Relaxed structures: amorphous Ta69Zn31 oxide

A learned potential made each cell by melting and quenching, and DFT then relaxed it at 0 K.

A cell of the glass, with its volume free (O65Ta22Zn10), relaxed in r2SCAN+rVV10:
97
Lattice="10.6442 0 0 0 10.6442 0 0 0 10.6442" pbc="T T T"
O 8.107 1.913 0.127
Ta 5.443 5.978 0.101
Ta 9.947 2.804 0.284
O 3.523 4.672 0.257
O 8.877 9.397 0.839
O 2.071 6.754 0.867
O 3.679 9.292 0.872
Zn 7.747 0.303 1.139
O 6.329 4.702 1.115
Ta 1.726 4.794 1.062
O 6.056 9.952 1.107
O 0.996 2.906 1.302
Zn 0.006 9.976 1.469
O 4.329 1.187 1.658
O 9.807 1.186 1.651
O 8.662 6.708 1.689
O 5.269 7.146 1.708
O 9.083 3.671 2.081
O 0.46 5.51 2.341
O 1.825 0.34 2.44
O 7.036 1.675 2.518
Ta 5.3 8.861 2.504
O 2.549 4.041 2.759
Zn 6.103 5.199 2.939
Ta 9.324 5.413 2.872
O 0.445 8.66 2.909
Zn 1.639 2.156 3.028
Ta 5.238 1.638 3.176
Ta 8.974 1.883 3.307
O 5.133 3.533 3.348
O 3.616 8.689 3.548
Ta 1.837 9.586 3.613
O 6.698 8.388 3.679
O 8.615 0.052 3.876
O 5.625 10.486 3.9
O 7.614 5.647 3.968
O 10.633 2.359 4.074
O 4.634 5.831 4.064
O 3.579 1.887 4.403
Ta 3.496 4.309 4.35
O 8.02 2.884 4.61
O 9.895 5.433 4.761
Zn 3.937 7.317 4.939
Ta 7.348 9.776 5.026
O 2.435 5.897 5.163
O 1.377 10.363 5.194
O 2.055 3.409 5.602
O 8.403 7.958 5.581
O 6.931 0.917 5.777
Zn 0.095 3.798 5.76
Ta 8.184 5.938 5.831
O 4.627 3.623 5.858
Zn 0.102 0.513 6.295
O 0.558 7.764 6.348
O 8.886 10.105 6.416
Ta 3.227 2.139 6.474
Ta 7.999 2.367 6.491
O 6.34 5.847 6.506
O 4.196 0.429 6.6
O 9.872 2.144 6.626
O 3.489 8.184 6.574
O 6.23 9.188 6.648
O 8.558 4.291 6.68
Ta 1.827 6.445 6.949
Ta 9.609 8.46 7.181
Ta 5.132 4.687 7.41
O 0.697 5.049 7.356
Ta 4.522 9.489 7.44
O 1.844 1.31 7.498
O 6.528 3.188 7.542
O 3.615 5.716 7.545
O 9.063 6.604 7.492
O 3.838 3.056 8.044
O 0.28 9.858 7.966
O 7.853 1.447 8.35
Zn 7.421 10.244 8.347
O 1.784 7.324 8.695
Zn 9.967 5.318 8.809
O 8.541 8.784 8.826
O 3.182 9.747 8.965
Ta 1.344 0.28 9.132
O 5.594 10.055 9.091
O 5.759 4.612 9.277
Ta 7.052 2.868 9.471
O 0.063 1.533 9.719
O 8.725 3.944 9.674
O 4.227 7.262 9.813
Zn 3.736 3.008 9.992
O 10.099 6.937 9.992
O 2.883 1.238 10.124
O 5.511 1.898 10.108
O 6.95 6.937 10.126
O 0.469 4.415 10.278
Ta 2.537 8.016 10.26
Ta 4.447 0.117 10.546
O 1.168 9.563 10.528
Ta 8.625 7.729 10.631

A cell of the glass, with its volume free (O65Ta22Zn10), relaxed in r2SCAN+rVV10:
97
Lattice="10.8546 0 0 0 10.8546 0 0 0 10.8546" pbc="T T T"
Ta 6.958 4.772 0.045
O 4.56 0.186 0.11
O 8.649 5.613 0.233
O 2.305 6.658 0.2
O 1.765 1.24 0.279
Ta 8.973 10.136 0.541
Ta 10.376 4.885 0.659
Ta 1.144 8.047 0.823
O 5.766 6.244 0.859
O 10.486 9.223 1.205
O 9.804 1.122 1.416
O 0.663 3.407 1.388
Ta 5.936 0.126 1.47
O 0.127 6.386 1.5
Zn 2.564 3.65 1.717
O 3.786 5.194 1.784
O 9.359 3.985 2.142
O 6.783 4.293 2.055
O 7.757 10.213 2.091
O 2.206 8.236 2.364
O 5.222 9.587 2.459
O 5.785 1.55 2.551
Ta 10.485 2.26 2.771
Ta 5.344 5.78 2.801
O 2.87 10.659 2.778
O 3.096 2.484 3.02
O 4.56 7.297 3.449
Ta 3.54 8.987 3.526
Ta 8.088 4.344 3.607
O 7.147 6.129 3.612
O 0.751 1.032 3.676
Zn 7.521 9.942 3.924
O 9.038 2.429 3.97
Ta 2.646 1.114 4.092
O 0.647 3.554 4.087
O 4.703 4.588 4.175
Zn 5.666 2.131 4.378
O 9.544 5.36 4.512
O 7.047 3.431 4.867
O 4.238 10.686 4.892
O 6.243 8.76 5.017
O 8.863 8.881 4.986
O 6.903 0.582 5.137
Zn 7.517 7.283 5.145
O 2.552 8.775 5.051
O 3.942 2.379 5.402
Ta 0.201 4.704 5.439
O 2.085 5.295 5.451
Ta 3.798 4.498 5.833
Zn 8.196 1.988 5.896
O 1.941 0.95 6.08
Ta 5.698 10.188 6.156
O 7.527 5.781 6.296
O 9.63 0.599 6.373
O 4.486 6.169 6.548
O 10.228 3.421 6.586
Ta 9.162 9.658 6.642
Zn 2.1 9.667 6.66
Zn 0.271 1.658 6.95
O 5.262 3.882 7.055
O 0.197 9.29 7.086
O 2.608 3.461 7.156
O 4.504 9.06 7.234
O 5.168 0.859 7.316
Ta 3.463 1.575 7.289
O 0.001 5.839 7.273
O 7.346 9.818 7.357
Ta 6.432 5.292 7.661
O 2.125 7.827 7.786
O 9.146 8.007 7.808
O 7.849 2.064 7.892
Ta 3.996 7.408 7.997
Ta 0.189 7.542 8.078
O 6.116 7.137 8.153
O 2.684 10.806 8.224
Zn 9.752 4.263 8.384
O 0.81 2.403 8.681
O 7.857 4.795 8.848
O 3.112 5.521 8.767
Zn 7.432 8.297 8.849
O 3.408 2.141 9.123
Ta 2.138 3.808 9.081
O 5.493 5.024 9.63
Ta 8.08 1.824 9.67
O 9.509 0.357 9.771
O 0.526 4.759 9.814
O 4.297 7.586 9.829
O 0.14 7.613 9.885
Ta 2.88 0.198 10.171
O 9.449 3.087 10.157
Zn 0.056 1.698 10.458
O 8.175 8.775 10.478
O 6.797 2.93 10.619
O 2.108 9.403 10.644
O 3.062 3.978 10.715
Ta 3.936 5.84 10.718
O 7.225 0.422 10.779

A cell of the glass, with its volume free (O65Ta22Zn10), relaxed in r2SCAN+rVV10:
97
Lattice="10.8754 0 0 0 10.8754 0 0 0 10.8754" pbc="T T T"
O 10.242 7.027 0.034
O 7.556 3.609 0.059
O 6.207 6.216 0.127
O 1.892 9.919 0.074
O 4.875 9.064 0.182
O 7.602 9.48 0.406
Ta 1.796 0.881 0.459
O 8.745 1.121 0.745
O 0.297 2.134 0.682
O 4.857 3.704 0.821
Ta 3.268 8.442 0.917
O 1.7 4.782 1.004
Zn 6.042 10.39 1.05
Zn 3.555 5.162 1.378
O 9.863 3.941 1.516
O 1.077 8.097 1.542
Zn 0.249 6.245 1.552
O 3.866 6.94 1.721
O 2.486 2.2 1.892
O 5.252 0.838 2.024
Ta 0.796 3.517 2.069
Zn 9.698 0.125 2.201
O 0.777 0.15 2.322
Ta 4.476 2.446 2.268
O 3.034 9.513 2.531
O 3.729 4.298 3.152
O 0.423 5.175 3.173
O 10.007 8.969 3.178
Ta 1.313 9.041 3.256
O 8.375 0.838 3.389
O 6.086 3.018 3.405
O 7.122 8.034 3.728
O 0.365 2.872 3.907
O 1.643 7.478 4.08
Zn 1.112 1.082 4.209
O 3.904 2.093 4.184
O 9.295 6.21 4.252
Ta 7.428 1.974 4.399
O 8.637 3.441 4.47
Ta 9.004 8.098 4.478
Ta 10.166 4.574 4.709
O 5.938 5.507 4.734
Ta 4.693 4.097 4.786
O 0.998 10.05 4.909
O 6.074 0.638 5.075
Ta 6.082 7.365 5.118
Zn 2.238 6.267 5.434
O 4.193 7.509 5.351
O 3.872 10.312 5.365
O 8.298 9.657 5.453
O 2.162 1.48 5.811
Ta 4.151 1.202 5.894
O 3.436 4.796 5.993
O 0.637 5.147 5.957
O 10.239 8.084 5.955
O 5.349 2.867 6.105
O 7.641 6.968 6.179
O 8.04 1.461 6.275
O 5.928 8.95 6.338
Ta 7.123 10.57 6.555
O 2.153 7.88 6.671
O 9.286 4.409 6.752
Ta 3.848 8.911 6.775
Ta 0.676 9.168 6.78
O 10.827 0.059 7.194
O 0.347 2.769 7.405
O 5.266 0.262 7.52
Zn 9.017 2.569 7.497
O 2.417 10.218 7.51
Ta 1.401 1.197 7.625
O 3.405 1.964 7.83
Zn 3.546 3.996 7.856
Ta 0.165 4.704 7.943
Ta 8.243 6.301 7.891
O 10.1 6.331 8.235
O 7.95 10.312 8.242
O 4.378 8.089 8.334
O 1.921 5.157 8.361
O 0.337 8.578 8.539
O 7.204 4.964 8.641
Zn 3.231 6.618 8.942
O 7.666 7.646 8.925
O 5.606 2.856 9.076
Ta 4.905 1.226 9.229
O 8.941 1.693 9.229
O 4.418 5.104 9.191
O 1.332 1.213 9.515
O 10.201 3.981 9.549
O 6.39 0.509 10.104
Ta 8.41 10.778 10.074
Ta 6.007 4.606 10.198
O 2.27 7.561 10.294
Ta 0.417 8.437 10.418
Zn 6.53 8.003 10.454
O 10.103 9.973 10.5
O 3.634 1.178 10.669
Ta 9.26 2.908 10.844

A cell of the glass, with its volume free (O65Ta22Zn10), relaxed in r2SCAN+rVV10:
97
Lattice="11.0018 0 0 0 11.0018 0 0 0 11.0018" pbc="T T T"
O 4.07 2.547 0.128
Ta 8.469 0.675 0.165
Ta 6.695 8.565 0.176
Ta 7.492 5.487 0.363
O 8.409 7.364 0.463
O 10.858 8.71 0.528
O 5.852 4.384 0.7
Ta 2.285 2.929 0.835
O 0.604 3.88 1.275
O 6.132 6.762 1.251
Zn 4.431 5.574 1.432
Zn 9.804 3.178 1.718
O 1.461 10.131 1.697
O 8.469 0.253 1.948
O 2.877 4.508 1.92
O 8.392 4.766 1.866
O 1.841 7.08 1.938
O 6.484 9.115 1.968
O 2.332 1.854 2.42
Ta 0.606 8.515 2.438
O 10.54 6.727 2.47
Ta 1.159 5.377 2.587
Ta 6.028 7.597 3.124
O 9.879 1.859 3.194
O 7.925 7.107 3.246
O 5.194 2.616 3.293
O 4.215 8.219 3.28
O 10.146 9.556 3.305
O 5.268 5.724 3.45
O 10.593 4.451 3.47
O 3.963 10.776 3.473
Ta 3.727 1.584 3.635
Ta 9.059 5.72 3.67
Ta 9.196 0.164 3.833
O 1.594 8.687 4.036
Zn 6.166 4.009 4.165
O 1.823 5.497 4.317
O 8.046 4.369 4.517
Zn 3.761 6.03 4.649
O 7.746 10.272 4.666
Zn 9.792 3.062 4.795
Ta 3.521 9.304 4.764
O 6.306 7.941 4.969
O 2.843 1.84 5.247
O 10.68 0.159 5.268
O 8.419 1.649 5.341
O 9.818 6.383 5.301
Zn 0.396 9.33 5.461
O 3.474 7.633 5.728
O 0.452 2.863 5.843
O 3.706 4.46 5.785
O 4.965 10.024 5.773
O 2.195 10.359 5.776
O 5.903 2.885 5.961
Zn 1.707 4.335 6.015
Ta 1.205 1.08 6.089
Ta 6.752 9.375 6.137
O 8.454 8.389 6.638
Ta 7.285 1.843 6.833
O 0.371 8.002 6.831
Zn 2.154 7.317 7.037
O 5.831 5.518 7.076
Ta 9.696 7.107 7.06
O 7.022 0.06 7.196
Ta 4.609 3.748 7.279
O 1.809 5.476 7.648
O 6.034 8.343 7.654
O 1.027 0.793 7.85
O 3.149 2.746 7.777
O 9.314 5.377 7.868
O 8.544 2.543 8.017
O 5.854 2.522 8.41
Ta 5.427 6.757 8.37
O 3.534 7.248 8.517
Zn 1.629 2.301 8.909
O 0.029 3.357 8.898
O 4.47 4.77 9.036
O 9.72 7.838 8.964
Ta 9.357 3.886 9.144
Ta 2.504 5.616 9.478
O 6.644 6.77 9.833
O 1.939 9.528 9.828
O 7.367 4.167 9.885
O 2.173 3.926 10.143
O 0.883 6.445 10.131
Ta 5.726 3 10.303
Zn 3.299 8.335 10.362
O 10.146 0.026 10.462
O 5.06 8.934 10.485
O 7.677 10.034 10.496
O 9.443 5.33 10.561
Ta 10.176 7.187 10.576
O 1.558 1.361 10.826
O 6.723 1.57 10.898
O 9.212 2.488 10.927
O 3.482 6.448 10.912
Ta 0.908 10.531 10.936

A cell of the glass, with its volume free (O65Ta22Zn10), relaxed in r2SCAN+rVV10:
97
Lattice="10.6982 0 0 0 10.6982 0 0 0 10.6982" pbc="T T T"
Ta 4.43 7.281 0.513
Ta 4.824 10.491 0.475
O 5.18 1.716 0.702
Ta 1.051 5.654 0.656
O 3.085 0.669 1.04
Ta 3.305 2.71 0.973
O 10.012 4.963 1.001
Zn 1.492 10.366 1.066
O 10.434 9.675 1.155
Zn 9.498 0.832 1.293
O 1.913 4.028 1.257
O 4.698 3.99 1.27
O 2.719 6.642 1.419
Ta 6.469 3.136 1.465
O 3.851 9.04 1.495
O 0.542 1.569 1.933
O 7.918 1.864 1.99
O 6.039 10.175 1.995
O 8.297 7.448 2.135
O 7.117 4.759 2.172
O 5.458 7.272 2.198
O 0.384 7.059 2.289
Ta 9.706 8.581 2.58
O 8.776 10.325 2.928
O 3.018 2.523 2.99
O 5.826 2.09 3.252
Ta 5.2 9.038 3.298
Ta 7.038 6.334 3.404
Ta 2.007 7.29 3.361
O 1.421 9.23 3.352
Ta 1.083 2.336 3.512
O 3.919 10.569 3.721
Ta 7.569 0.883 3.755
O 0.408 4.064 3.797
O 2.9 5.619 3.862
Zn 9.142 4.06 4.16
Ta 4.304 1.736 4.333
O 3.536 8.27 4.309
O 5.598 5.47 4.389
O 8.411 5.767 4.448
O 6.497 7.968 4.366
O 9.584 8.312 4.443
O 6.278 10.301 4.424
O 10.529 1.518 4.599
O 8.09 2.531 4.564
O 2.275 1.177 4.88
O 1.074 7 4.95
Ta 2.34 9.956 4.999
O 4.183 3.38 5.3
Ta 3.989 5.22 5.306
O 8.37 0.318 5.546
Zn 0.615 5.056 5.614
O 0.693 9.694 5.816
O 5.006 1.063 5.911
Zn 7.188 9.419 6.019
O 9.827 3.725 6.149
Ta 9.466 1.796 6.231
Ta 10.27 8.102 6.211
O 2.245 4.61 6.586
O 10.12 6.241 6.766
O 4.356 6.423 6.753
O 3.154 9.792 6.862
O 8.718 8.628 7.062
Zn 8.666 4.849 7.288
O 0.051 1.31 7.437
O 6.779 4.901 7.373
O 3.13 1.945 7.561
O 8.142 2.316 7.636
O 6.099 10.046 7.575
Ta 4.617 0.683 7.728
O 1.071 8.043 7.684
Ta 5.557 5.937 8.18
O 6.48 7.561 8.19
Ta 2.641 3.656 8.279
O 4.248 4.42 8.508
Zn 0.273 6.178 8.524
O 5.705 1.892 8.61
Ta 2.389 9.05 8.59
O 8.52 10.587 8.775
Zn 10.424 0.373 9.059
O 9.226 5.147 9.13
Ta 7.197 9.102 9.139
Ta 7.549 1.582 9.233
O 3.923 10.379 9.312
O 1.478 4.849 9.442
O 3.225 7.744 9.627
O 1.276 10.107 9.629
O 2.675 2.6 9.938
O 6.63 0.074 10.195
O 9.428 1.753 10.208
O 5.377 6.052 10.178
O 8.336 8.134 10.151
Zn 9.451 3.672 10.328
O 0.399 7.053 10.262
O 7.305 3.167 10.446
O 5.584 8.689 10.431
Zn 9.066 6.489 10.601
